Relaxed structures from a DFT study of SiMe3(OEt) adsorbed on bare Co(0001)

They can include metastable forms and reference structures, such as a clean host or a free molecule. Learned potentials proposed many of the starting structures, and made any amorphous part.

A slab (C5Co112H14OSi, net moment 199.9 μB), relaxed in r2SCAN+rVV10 with the first 56 atoms held:
133
Lattice="13.0347 0 0 -6.5174 11.2884 0 0 0 30" pbc="T T F"
Co 3.724 0.537 5
Co 10.242 0.537 5
Co -0.466 1.344 5
Co 6.052 1.344 5
Co 1.862 2.15 5
Co 8.38 2.15 5
Co 4.19 2.957 5
Co 10.707 2.957 5
Co 0 3.763 5
Co 6.517 3.763 5
Co 2.328 4.569 5
Co 8.845 4.569 5
Co -1.862 5.375 5
Co 4.655 5.375 5
Co 0.466 6.182 5
Co 6.983 6.182 5
Co -3.724 6.988 5
Co 2.793 6.988 5
Co -1.397 7.794 5
Co 5.121 7.794 5
Co 0.931 8.601 5
Co 7.448 8.601 5
Co -3.259 9.407 5
Co 3.259 9.407 5
Co -0.931 10.213 5
Co 5.586 10.213 5
Co -5.121 11.02 5
Co 1.397 11.02 5
Co 5.121 0.269 7.001
Co 11.638 0.269 7.001
Co 0.931 1.075 7.001
Co 7.448 1.075 7.001
Co 3.259 1.881 7.001
Co 9.776 1.881 7.001
Co -0.931 2.688 7.001
Co 5.586 2.688 7.001
Co 1.397 3.494 7.001
Co 7.914 3.494 7.001
Co 3.724 4.3 7.001
Co 10.242 4.3 7.001
Co -0.466 5.107 7.001
Co 6.052 5.107 7.001
Co 1.862 5.913 7.001
Co 8.38 5.913 7.001
Co -2.328 6.719 7.001
Co 4.19 6.719 7.001
Co 0 7.526 7.001
Co 6.517 7.526 7.001
Co -4.19 8.332 7.001
Co 2.328 8.332 7.001
Co -1.862 9.138 7.001
Co 4.655 9.138 7.001
Co 0.466 9.945 7.001
Co 6.983 9.945 7.001
Co -3.724 10.751 7.001
Co 2.793 10.751 7.001
Co 3.733 0.544 9.054
Co 10.246 0.544 9.061
Co -0.461 1.352 9.061
Co 6.059 1.351 9.065
Co 1.87 2.159 9.061
Co 8.386 2.157 9.063
Co 4.197 2.964 9.064
Co 10.713 2.962 9.062
Co 0.007 3.767 9.059
Co 6.524 3.767 9.063
Co 2.335 4.576 9.063
Co 8.851 4.578 9.054
Co -1.859 5.384 9.056
Co 4.659 5.382 9.061
Co 0.474 6.187 9.057
Co 6.986 6.184 9.054
Co -3.721 7.015 9.105
Co 2.798 6.996 9.061
Co -1.389 7.799 9.06
Co 5.128 7.803 9.052
Co 0.939 8.61 9.059
Co 7.479 8.602 9.104
Co -3.265 9.398 9.093
Co 3.263 9.415 9.062
Co -0.926 10.221 9.053
Co 5.593 10.219 9.051
Co -5.116 11.032 9.052
Co 1.403 11.028 9.062
Co 5.126 0.274 10.984
Co 11.634 0.278 10.982
Co 0.934 1.089 10.98
Co 7.452 1.079 10.99
Co 3.264 1.89 10.987
Co 9.778 1.883 10.99
Co -0.928 2.69 10.989
Co 5.59 2.69 10.992
Co 1.403 3.499 10.99
Co 7.916 3.493 10.986
Co 3.727 4.303 10.99
Co 10.244 4.297 10.975
Co -0.452 5.101 10.973
Co 6.048 5.101 10.983
Co 1.866 5.916 10.988
Co 8.374 5.903 10.975
Co -2.309 6.712 10.992
Co 4.184 6.721 10.981
Co 0.015 7.532 10.974
Co 6.5 7.516 10.971
Co 2.332 8.336 10.99
Co 4.652 9.143 10.976
Co -1.848 9.151 10.974
Co 0.474 9.952 10.982
Co 6.973 9.97 10.97
Co -3.716 10.771 10.966
Co 2.796 10.756 10.99
Co -4.194 8.335 11.199
H -5.734 9.973 13.09
H -1.714 6.573 13.179
O -4.393 8.443 13.426
H 6.048 7.798 13.467
H -1.437 9.601 13.552
H -3.112 5.715 13.866
C 7.555 9.27 13.902
C -2.368 6.492 14.061
C 6.358 8.445 14.296
Si -3.152 8.103 14.535
H 5.517 9.101 14.533
C -1.945 9.515 14.52
H -5.129 9.898 14.728
H -2.436 10.474 14.711
H -1.724 6.143 14.874
H 6.57 7.816 15.16
H -1.172 9.376 15.281
C -3.879 7.895 16.243
H 8.502 7.023 16.299
H -4.432 8.763 16.606
H -3.053 7.726 16.939

A slab (C5Co112H14OSi, net moment 200 μB), relaxed in r2SCAN+rVV10 with the first 56 atoms held:
133
Lattice="13.0347 0 0 -6.5174 11.2884 0 0 0 30" pbc="T T F"
Co 3.724 0.537 5
Co 10.242 0.537 5
Co -0.466 1.344 5
Co 6.052 1.344 5
Co 1.862 2.15 5
Co 8.38 2.15 5
Co 4.19 2.957 5
Co 10.707 2.957 5
Co 0 3.763 5
Co 6.517 3.763 5
Co 2.328 4.569 5
Co 8.845 4.569 5
Co -1.862 5.375 5
Co 4.655 5.375 5
Co 0.466 6.182 5
Co 6.983 6.182 5
Co -3.724 6.988 5
Co 2.793 6.988 5
Co -1.397 7.794 5
Co 5.121 7.794 5
Co 0.931 8.601 5
Co 7.448 8.601 5
Co -3.259 9.407 5
Co 3.259 9.407 5
Co -0.931 10.213 5
Co 5.586 10.213 5
Co -5.121 11.02 5
Co 1.397 11.02 5
Co 5.121 0.269 7.001
Co 11.638 0.269 7.001
Co 0.931 1.075 7.001
Co 7.448 1.075 7.001
Co 3.259 1.881 7.001
Co 9.776 1.881 7.001
Co -0.931 2.688 7.001
Co 5.586 2.688 7.001
Co 1.397 3.494 7.001
Co 7.914 3.494 7.001
Co 3.724 4.3 7.001
Co 10.242 4.3 7.001
Co -0.466 5.107 7.001
Co 6.052 5.107 7.001
Co 1.862 5.913 7.001
Co 8.38 5.913 7.001
Co -2.328 6.719 7.001
Co 4.19 6.719 7.001
Co 0 7.526 7.001
Co 6.517 7.526 7.001
Co -4.19 8.332 7.001
Co 2.328 8.332 7.001
Co -1.862 9.138 7.001
Co 4.655 9.138 7.001
Co 0.466 9.945 7.001
Co 6.983 9.945 7.001
Co -3.724 10.751 7.001
Co 2.793 10.751 7.001
Co 3.729 0.545 9.053
Co 10.248 0.542 9.054
Co -0.46 1.355 9.053
Co 6.059 1.351 9.062
Co 1.871 2.156 9.052
Co 8.385 2.156 9.062
Co 4.198 2.964 9.063
Co 10.711 2.965 9.06
Co 0.008 3.773 9.06
Co 6.525 3.768 9.059
Co 2.336 4.578 9.062
Co 8.852 4.574 9.061
Co -1.855 5.382 9.062
Co 4.661 5.38 9.058
Co 0.473 6.19 9.063
Co 6.991 6.193 9.055
Co -3.718 6.997 9.053
Co 2.797 6.996 9.06
Co -1.387 7.8 9.061
Co 5.128 7.798 9.061
Co 0.937 8.609 9.064
Co 7.446 8.625 9.105
Co -3.246 9.412 9.053
Co 3.266 9.416 9.054
Co -0.922 10.222 9.062
Co 5.614 10.216 9.097
Co -5.13 11.008 9.098
Co 1.403 11.027 9.065
Co 5.129 0.275 10.986
Co 11.626 0.286 10.97
Co 0.94 1.102 10.967
Co 7.452 1.079 10.991
Co 3.268 1.887 10.982
Co 9.772 1.89 10.982
Co -0.931 2.703 10.975
Co 5.591 2.689 10.989
Co 1.403 3.507 10.982
Co 7.918 3.497 10.988
Co 3.728 4.303 10.988
Co 10.246 4.304 10.99
Co -0.461 5.113 10.99
Co 6.055 5.098 10.973
Co 1.863 5.917 10.99
Co 8.389 5.912 10.973
Co -2.318 6.718 10.982
Co 4.182 6.717 10.974
Co 0.004 7.529 10.991
Co 6.517 7.511 10.993
Co -4.168 8.331 10.977
Co 2.326 8.336 10.986
Co -1.847 9.142 10.982
Co 4.644 9.14 10.973
Co 0.471 9.949 10.992
Co -3.7 10.756 10.967
Co 2.794 10.755 10.985
Co 6.987 9.953 11.195
H 1.089 0.82 13.092
H 6.707 6.914 13.17
O 6.993 10.168 13.425
H 11.616 0.76 13.475
H -3.559 8.175 13.532
C 0.622 0.235 13.904
H 5.273 7.692 13.879
C 6.32 7.437 14.059
C 12.333 0.832 14.302
H -0.577 1.891 14.537
C -3.88 8.58 14.5
Si 7.328 8.92 14.528
H 1.343 0.258 14.728
H -3.294 9.485 14.68
H 6.352 6.701 14.869
H 11.907 0.325 15.168
H -3.61 7.845 15.263
C 6.798 9.44 16.242
H 5.716 9.563 16.309
H -5.764 10.354 16.604
H 7.076 8.639 16.933

A slab (C5Co112H14OSi, net moment 200 μB), relaxed in r2SCAN+rVV10 with the first 56 atoms held:
133
Lattice="13.0347 0 0 -6.5174 11.2884 0 0 0 30" pbc="T T F"
Co 3.724 0.537 5
Co 10.242 0.537 5
Co -0.466 1.344 5
Co 6.052 1.344 5
Co 1.862 2.15 5
Co 8.38 2.15 5
Co 4.19 2.957 5
Co 10.707 2.957 5
Co 0 3.763 5
Co 6.517 3.763 5
Co 2.328 4.569 5
Co 8.845 4.569 5
Co -1.862 5.375 5
Co 4.655 5.375 5
Co 0.466 6.182 5
Co 6.983 6.182 5
Co -3.724 6.988 5
Co 2.793 6.988 5
Co -1.397 7.794 5
Co 5.121 7.794 5
Co 0.931 8.601 5
Co 7.448 8.601 5
Co -3.259 9.407 5
Co 3.259 9.407 5
Co -0.931 10.213 5
Co 5.586 10.213 5
Co -5.121 11.02 5
Co 1.397 11.02 5
Co 5.121 0.269 7.001
Co 11.638 0.269 7.001
Co 0.931 1.075 7.001
Co 7.448 1.075 7.001
Co 3.259 1.881 7.001
Co 9.776 1.881 7.001
Co -0.931 2.688 7.001
Co 5.586 2.688 7.001
Co 1.397 3.494 7.001
Co 7.914 3.494 7.001
Co 3.724 4.3 7.001
Co 10.242 4.3 7.001
Co -0.466 5.107 7.001
Co 6.052 5.107 7.001
Co 1.862 5.913 7.001
Co 8.38 5.913 7.001
Co -2.328 6.719 7.001
Co 4.19 6.719 7.001
Co 0 7.526 7.001
Co 6.517 7.526 7.001
Co -4.19 8.332 7.001
Co 2.328 8.332 7.001
Co -1.862 9.138 7.001
Co 4.655 9.138 7.001
Co 0.466 9.945 7.001
Co 6.983 9.945 7.001
Co -3.724 10.751 7.001
Co 2.793 10.751 7.001
Co 3.733 0.547 9.055
Co 10.256 0.543 9.053
Co 6.079 1.345 9.101
Co -0.456 1.352 9.064
Co 8.371 2.138 9.1
Co 1.868 2.158 9.065
Co 4.197 2.961 9.053
Co 10.713 2.964 9.052
Co 0.007 3.77 9.062
Co 6.523 3.774 9.053
Co 2.334 4.575 9.062
Co 8.854 4.575 9.052
Co -1.853 5.383 9.064
Co 4.66 5.384 9.06
Co 0.474 6.187 9.059
Co 6.991 6.192 9.06
Co -3.716 6.997 9.062
Co 2.801 6.994 9.062
Co -1.39 7.799 9.059
Co 5.128 7.801 9.063
Co 0.94 8.61 9.053
Co 7.455 8.609 9.064
Co -3.254 9.415 9.06
Co 3.265 9.416 9.053
Co -0.925 10.218 9.059
Co 5.595 10.219 9.063
Co -5.115 11.028 9.063
Co 1.395 11.046 9.098
Co 5.108 0.266 10.98
Co 11.651 0.271 10.986
Co 0.936 1.08 10.992
Co 3.26 1.886 10.983
Co 9.801 1.886 10.969
Co -0.922 2.694 10.986
Co 5.576 2.706 10.97
Co 1.4 3.498 10.99
Co 7.925 3.521 10.966
Co 3.721 4.309 10.983
Co 10.252 4.306 10.981
Co -0.46 5.109 10.989
Co 6.053 5.121 10.975
Co 1.866 5.915 10.988
Co 8.386 5.927 10.982
Co -2.323 6.722 10.99
Co 4.195 6.723 10.99
Co 0.003 7.519 10.974
Co 6.522 7.532 10.99
Co -4.187 8.337 10.989
Co 2.336 8.333 10.974
Co -1.865 9.134 10.978
Co 4.663 9.14 10.985
Co 0.468 9.933 10.981
Co 6.987 9.948 10.992
Co -3.728 10.753 10.983
Co 2.811 10.755 10.973
Co 7.449 1.085 11.201
H 8.21 3.182 13.099
H 0.684 9.301 13.232
O 7.445 1.309 13.422
H 5.692 3.353 13.478
H -1.817 11.013 13.517
C 7.685 2.65 13.909
H 2.234 9.87 13.875
C 1.165 9.789 14.091
C 6.422 3.379 14.295
C 5.066 0.026 14.507
Si 6.921 0.134 14.533
H 6.653 4.428 14.494
H 8.393 2.6 14.741
H 4.58 0.969 14.761
H 1.043 9.1 14.934
H 5.956 2.954 15.185
H -1.795 10.553 15.214
C 7.545 0.607 16.228
H 8.636 0.66 16.253
H 7.148 1.549 16.607
H 0.727 11.112 16.93

A slab (C5Co112H14OSi, net moment 199.9 μB), relaxed in r2SCAN+rVV10 with the first 56 atoms held:
133
Lattice="13.0347 0 0 -6.5174 11.2884 0 0 0 30" pbc="T T F"
Co 3.724 0.537 5
Co 10.242 0.537 5
Co -0.466 1.344 5
Co 6.052 1.344 5
Co 1.862 2.15 5
Co 8.38 2.15 5
Co 4.19 2.957 5
Co 10.707 2.957 5
Co 0 3.763 5
Co 6.517 3.763 5
Co 2.328 4.569 5
Co 8.845 4.569 5
Co -1.862 5.375 5
Co 4.655 5.375 5
Co 0.466 6.182 5
Co 6.983 6.182 5
Co -3.724 6.988 5
Co 2.793 6.988 5
Co -1.397 7.794 5
Co 5.121 7.794 5
Co 0.931 8.601 5
Co 7.448 8.601 5
Co -3.259 9.407 5
Co 3.259 9.407 5
Co -0.931 10.213 5
Co 5.586 10.213 5
Co -5.121 11.02 5
Co 1.397 11.02 5
Co 5.121 0.269 7.001
Co 11.638 0.269 7.001
Co 0.931 1.075 7.001
Co 7.448 1.075 7.001
Co 3.259 1.881 7.001
Co 9.776 1.881 7.001
Co -0.931 2.688 7.001
Co 5.586 2.688 7.001
Co 1.397 3.494 7.001
Co 7.914 3.494 7.001
Co 3.724 4.3 7.001
Co 10.242 4.3 7.001
Co -0.466 5.107 7.001
Co 6.052 5.107 7.001
Co 1.862 5.913 7.001
Co 8.38 5.913 7.001
Co -2.328 6.719 7.001
Co 4.19 6.719 7.001
Co 0 7.526 7.001
Co 6.517 7.526 7.001
Co -4.19 8.332 7.001
Co 2.328 8.332 7.001
Co -1.862 9.138 7.001
Co 4.655 9.138 7.001
Co 0.466 9.945 7.001
Co 6.983 9.945 7.001
Co -3.724 10.751 7.001
Co 2.793 10.751 7.001
Co 6.065 1.351 9.045
Co 4.197 2.954 9.046
Co 2.326 4.574 9.047
Co 0.942 8.607 9.05
Co 3.725 0.533 9.058
Co 10.251 0.545 9.061
Co -0.457 1.349 9.055
Co 1.865 2.152 9.055
Co 8.391 2.161 9.056
Co 10.714 2.963 9.058
Co 0.001 3.768 9.059
Co 6.522 3.78 9.06
Co 8.851 4.588 9.059
Co -1.855 5.389 9.053
Co 4.662 5.381 9.08
Co 0.469 6.189 9.053
Co 6.983 6.192 9.109
Co -3.724 7.017 9.092
Co 2.809 6.994 9.055
Co -1.39 7.808 9.066
Co 5.138 7.797 9.091
Co 7.455 8.579 9.133
Co -3.254 9.407 9.1
Co 3.269 9.412 9.053
Co -0.925 10.212 9.056
Co 5.603 10.218 9.053
Co -5.107 11.009 9.072
Co 1.408 11.031 9.057
Co 5.155 0.303 10.943
Co 3.689 4.265 10.95
Co 11.647 0.281 10.975
Co 0.939 1.077 10.972
Co 7.465 1.086 10.983
Co 3.261 1.883 10.967
Co 9.786 1.886 10.989
Co -0.924 2.688 10.985
Co 5.593 2.694 10.972
Co 1.389 3.493 10.98
Co 7.919 3.495 10.965
Co 10.256 4.293 10.971
Co -0.461 5.107 10.984
Co 6.042 5.088 11.041
Co 1.855 5.912 10.969
Co 8.427 5.908 11
Co -2.297 6.714 10.983
Co 4.166 6.728 11.021
Co 0.018 7.532 10.973
Co 2.328 8.341 10.97
Co -1.825 9.149 11.035
Co 4.651 9.172 10.974
Co 6.973 9.93 11.004
Co 0.488 9.959 10.966
Co -3.711 10.768 11.042
Co 2.803 10.762 10.982
Co 6.471 7.471 11.195
Co -4.162 8.346 11.189
C 5.363 6.426 12.734
C -2.985 9.636 12.723
H 4.22 6.435 12.8
H 5.637 5.372 12.992
Si 7.813 7.447 13.011
H -1.892 9.574 12.955
H -3.273 10.68 12.994
H 7.121 10.227 13.215
H 8.538 5.071 13.447
H -3.449 9.017 13.49
H 5.58 6.981 13.654
H 4.878 9.28 13.757
C 8.36 5.975 14.036
C 6.927 9.781 14.212
O 7.427 8.453 14.265
H 9.3 6.239 14.529
C 5.448 9.825 14.516
H 5.096 10.858 14.512
H 7.618 5.76 14.809
H -5.536 10.372 14.933
H 5.241 9.385 15.494

The free adsorbate (C5H14OSi), relaxed in r2SCAN+rVV10:
21
C5H14OSi
Si 0.794 -0.279 0.002
C 0.179 -0.529 1.75
H 1.014 -0.657 2.444
H -0.403 0.327 2.098
H -0.454 -1.416 1.823
C 1.905 1.222 -0.047
H 1.383 2.125 0.278
H 2.279 1.4 -1.057
H 2.768 1.093 0.611
C 1.686 -1.788 -0.615
H 1.031 -2.662 -0.597
H 2.026 -1.647 -1.643
H 2.56 -2.01 0
C -2.776 0.324 -0.393
C -1.466 0.931 -0.85
O -0.48 -0.075 -1.029
H -3.114 -0.424 -1.11
H -2.659 -0.16 0.578
H -3.546 1.094 -0.304
H -1.597 1.442 -1.809
H -1.129 1.688 -0.128

A slab (C5Co112H14OSi, net moment 186.6 μB), relaxed in rev-vdW-DF2 with the first 56 atoms held:
133
Lattice="13.0856 0 0 -6.5428 11.3324 0 0 0 30.117" pbc="T T F"
Co 3.738 0.539 5.019
Co 10.282 0.539 5.019
Co -0.468 1.349 5.019
Co 6.076 1.349 5.019
Co 1.869 2.158 5.019
Co 8.413 2.158 5.019
Co 4.206 2.969 5.019
Co 10.749 2.969 5.019
Co 0 3.778 5.019
Co 6.542 3.778 5.019
Co 2.337 4.587 5.019
Co 8.879 4.587 5.019
Co -1.869 5.396 5.019
Co 4.673 5.396 5.019
Co 0.468 6.206 5.019
Co 7.01 6.206 5.019
Co -3.739 7.015 5.019
Co 2.804 7.015 5.019
Co -1.402 7.824 5.019
Co 5.141 7.824 5.019
Co 0.935 8.634 5.019
Co 7.477 8.634 5.019
Co -3.272 9.444 5.019
Co 3.272 9.444 5.019
Co -0.935 10.253 5.019
Co 5.608 10.253 5.019
Co -5.141 11.063 5.019
Co 1.402 11.063 5.019
Co 5.141 0.27 7.028
Co 11.683 0.27 7.028
Co 0.935 1.079 7.028
Co 7.477 1.079 7.028
Co 3.272 1.888 7.028
Co 9.814 1.888 7.028
Co -0.935 2.698 7.028
Co 5.608 2.698 7.028
Co 1.402 3.508 7.028
Co 7.945 3.508 7.028
Co 3.738 4.317 7.028
Co 10.282 4.317 7.028
Co -0.468 5.127 7.028
Co 6.076 5.127 7.028
Co 1.869 5.936 7.028
Co 8.413 5.936 7.028
Co -2.337 6.745 7.028
Co 4.206 6.745 7.028
Co 0 7.555 7.028
Co 6.542 7.555 7.028
Co -4.206 8.364 7.028
Co 2.337 8.364 7.028
Co -1.869 9.174 7.028
Co 4.673 9.174 7.028
Co 0.468 9.984 7.028
Co 7.01 9.984 7.028
Co -3.739 10.793 7.028
Co 2.804 10.793 7.028
Co 3.749 0.542 9.069
Co 10.288 0.541 9.075
Co -0.461 1.351 9.073
Co 6.084 1.353 9.076
Co 1.878 2.162 9.074
Co 8.42 2.161 9.076
Co 4.215 2.97 9.076
Co 10.756 2.968 9.075
Co 0.008 3.778 9.074
Co 6.551 3.779 9.075
Co 2.345 4.589 9.076
Co 8.888 4.59 9.072
Co -1.864 5.399 9.071
Co 4.681 5.398 9.074
Co 0.476 6.207 9.071
Co 7.018 6.206 9.072
Co -3.736 7.034 9.108
Co 2.811 7.018 9.074
Co -1.396 7.826 9.073
Co 5.148 7.828 9.069
Co 0.943 8.637 9.072
Co 7.504 8.632 9.103
Co -3.276 9.431 9.1
Co 3.277 9.446 9.075
Co -0.928 10.257 9.068
Co 5.615 10.254 9.069
Co -5.133 11.066 9.067
Co 1.409 11.066 9.075
Co 5.151 0.278 11.014
Co 11.684 0.278 11.015
Co 0.941 1.091 11.012
Co 7.486 1.083 11.021
Co 3.28 1.896 11.019
Co 9.82 1.891 11.021
Co -0.927 2.7 11.019
Co 5.616 2.702 11.022
Co 1.411 3.51 11.021
Co 7.951 3.508 11.02
Co 3.745 4.321 11.021
Co 10.288 4.313 11.01
Co -0.452 5.122 11.009
Co 6.078 5.124 11.017
Co 1.876 5.939 11.019
Co 8.412 5.924 11.012
Co -2.315 6.739 11.018
Co 4.207 6.747 11.015
Co 6.532 7.546 11.004
Co 0.017 7.559 11.007
Co 2.343 8.368 11.02
Co -1.847 9.186 11.005
Co 4.673 9.178 11.008
Co 0.479 9.989 11.014
Co 7.003 10.005 10.999
Co -3.726 10.816 10.998
Co 2.81 10.797 11.021
Co -4.201 8.369 11.172
H -5.756 10.013 13.111
H -1.743 6.644 13.239
O -4.367 8.527 13.508
H -1.398 9.714 13.537
H 6.118 7.834 13.574
C 7.612 9.347 13.959
H -3.071 5.804 14.095
C -2.321 6.605 14.184
C 6.429 8.509 14.39
C -1.885 9.659 14.528
Si -3.098 8.241 14.619
H 5.575 9.163 14.626
H -2.375 10.63 14.704
H -5.138 10.027 14.761
H -1.6 6.314 14.968
H 6.663 7.899 15.273
H -1.087 9.54 15.279
C -3.791 8.116 16.36
H 8.62 7.255 16.473
H -4.321 9.019 16.694
H -2.945 7.963 17.049

A slab (C5Co112H14OSi, net moment 188.7 μB), relaxed in vdW-DF2 with the first 56 atoms held:
133
Lattice="13.4975 0 0 -6.7487 11.6892 0 0 0 31.065" pbc="T T F"
Co 3.856 0.556 5.177
Co 10.606 0.556 5.177
Co -0.483 1.392 5.177
Co 6.267 1.392 5.177
Co 1.928 2.226 5.177
Co 8.678 2.226 5.177
Co 4.339 3.062 5.177
Co 11.087 3.062 5.177
Co 0 3.897 5.177
Co 6.748 3.897 5.177
Co 2.411 4.731 5.177
Co 9.159 4.731 5.177
Co -1.928 5.566 5.177
Co 4.82 5.566 5.177
Co 0.482 6.402 5.177
Co 7.231 6.402 5.177
Co -3.856 7.236 5.177
Co 2.892 7.236 5.177
Co -1.447 8.071 5.177
Co 5.303 8.071 5.177
Co 0.964 8.906 5.177
Co 7.712 8.906 5.177
Co -3.375 9.741 5.177
Co 3.375 9.741 5.177
Co -0.964 10.576 5.177
Co 5.784 10.576 5.177
Co -5.303 11.411 5.177
Co 1.447 11.411 5.177
Co 5.303 0.279 7.249
Co 12.051 0.279 7.249
Co 0.964 1.113 7.249
Co 7.712 1.113 7.249
Co 3.375 1.948 7.249
Co 10.123 1.948 7.249
Co -0.964 2.783 7.249
Co 5.784 2.783 7.249
Co 1.447 3.618 7.249
Co 8.195 3.618 7.249
Co 3.856 4.453 7.249
Co 10.606 4.453 7.249
Co -0.483 5.288 7.249
Co 6.267 5.288 7.249
Co 1.928 6.123 7.249
Co 8.677 6.123 7.249
Co -2.411 6.957 7.249
Co 4.339 6.957 7.249
Co 0 7.793 7.249
Co 6.748 7.793 7.249
Co -4.339 8.628 7.249
Co 2.411 8.628 7.249
Co -1.928 9.462 7.249
Co 4.82 9.462 7.249
Co 0.483 10.298 7.249
Co 7.231 10.298 7.249
Co -3.856 11.133 7.249
Co 2.892 11.133 7.249
Co 3.868 0.558 9.362
Co 10.614 0.558 9.364
Co -0.473 1.393 9.364
Co 6.277 1.393 9.366
Co 1.939 2.228 9.364
Co 8.687 2.228 9.365
Co 4.349 3.063 9.365
Co 11.097 3.062 9.365
Co 0.01 3.897 9.364
Co 6.759 3.897 9.365
Co 2.421 4.733 9.365
Co 9.169 4.733 9.363
Co -1.919 5.567 9.362
Co 4.83 5.567 9.364
Co 0.493 6.402 9.362
Co 7.241 6.401 9.362
Co -3.849 7.244 9.377
Co 2.902 7.238 9.364
Co -1.436 8.072 9.362
Co 5.312 8.072 9.361
Co 0.975 8.908 9.364
Co 7.73 8.906 9.375
Co -3.37 9.736 9.374
Co 3.383 9.743 9.364
Co -0.954 10.578 9.362
Co 5.794 10.577 9.361
Co -5.292 11.414 9.36
Co 1.456 11.413 9.365
Co 5.313 0.283 11.363
Co 12.056 0.283 11.362
Co 0.973 1.12 11.36
Co 7.722 1.116 11.365
Co 10.132 1.949 11.365
Co 3.384 1.953 11.364
Co -0.955 2.784 11.364
Co 5.794 2.786 11.366
Co 1.457 3.62 11.365
Co 8.203 3.618 11.364
Co 3.865 4.455 11.365
Co 10.615 4.451 11.36
Co -0.469 5.286 11.359
Co 6.273 5.287 11.363
Co 1.937 6.125 11.364
Co 8.682 6.116 11.36
Co -2.393 6.954 11.357
Co 4.343 6.959 11.362
Co 0.014 7.796 11.358
Co 6.747 7.789 11.353
Co -4.331 8.629 11.413
Co 2.419 8.63 11.365
Co -1.912 9.47 11.355
Co 4.825 9.465 11.358
Co 0.493 10.301 11.363
Co 7.232 10.311 11.352
Co -3.844 11.144 11.353
Co 2.901 11.135 11.365
H 7.563 10.215 13.863
H -2.058 6.99 13.972
H -1.722 10.06 14.331
H 6.266 8.11 14.37
O -4.615 8.739 14.448
C 7.766 9.621 14.763
H -3.184 6.081 14.987
C -2.478 6.916 14.981
C 6.527 8.819 15.16
H 5.677 9.492 15.311
C -2.124 9.986 15.347
Si -3.307 8.522 15.501
H -5.452 10.328 15.553
H -2.624 10.934 15.571
H -1.653 6.669 15.656
H -1.277 9.888 16.033
H 6.698 8.261 16.082
C -3.924 8.381 17.285
H 8.895 7.532 17.406
H -4.448 9.281 17.619
H -3.078 8.229 17.961

The free adsorbate (C5H14OSi), relaxed in rev-vdW-DF2:
21
C5H14OSi
Si -0.605 -0.6 -0.252
C -0.733 -1.52 1.379
H -1.198 -2.507 1.235
H 0.255 -1.687 1.834
H -1.347 -0.962 2.102
C 0.491 -1.566 -1.43
H 1.494 -1.738 -1.009
H 0.613 -1.034 -2.385
H 0.055 -2.553 -1.649
C -2.294 -0.31 -0.993
H -2.929 0.273 -0.31
H -2.219 0.244 -1.94
H -2.804 -1.264 -1.198
C 1.557 2.653 0.632
C 1.315 1.159 0.55
O 0.023 0.924 -0.004
H 1.503 3.106 -0.367
H 0.798 3.13 1.268
H 2.55 2.861 1.058
H 2.091 0.683 -0.079
H 1.385 0.707 1.558

The free adsorbate (C5H14OSi), relaxed in vdW-DF2:
21
C5H14OSi
Si -0.607 -0.609 -0.253
C -0.743 -1.541 1.387
H -1.205 -2.522 1.241
H 0.237 -1.708 1.844
H -1.356 -0.988 2.105
C 0.489 -1.59 -1.444
H 1.487 -1.763 -1.03
H 0.608 -1.063 -2.394
H 0.052 -2.569 -1.658
C -2.308 -0.309 -0.999
H -2.937 0.272 -0.32
H -2.232 0.243 -1.939
H -2.819 -1.254 -1.205
C 1.568 2.685 0.637
C 1.343 1.177 0.562
O 0.032 0.922 -0.001
H 1.511 3.128 -0.358
H 0.809 3.151 1.267
H 2.553 2.9 1.06
H 2.112 0.708 -0.065
H 1.408 0.732 1.563
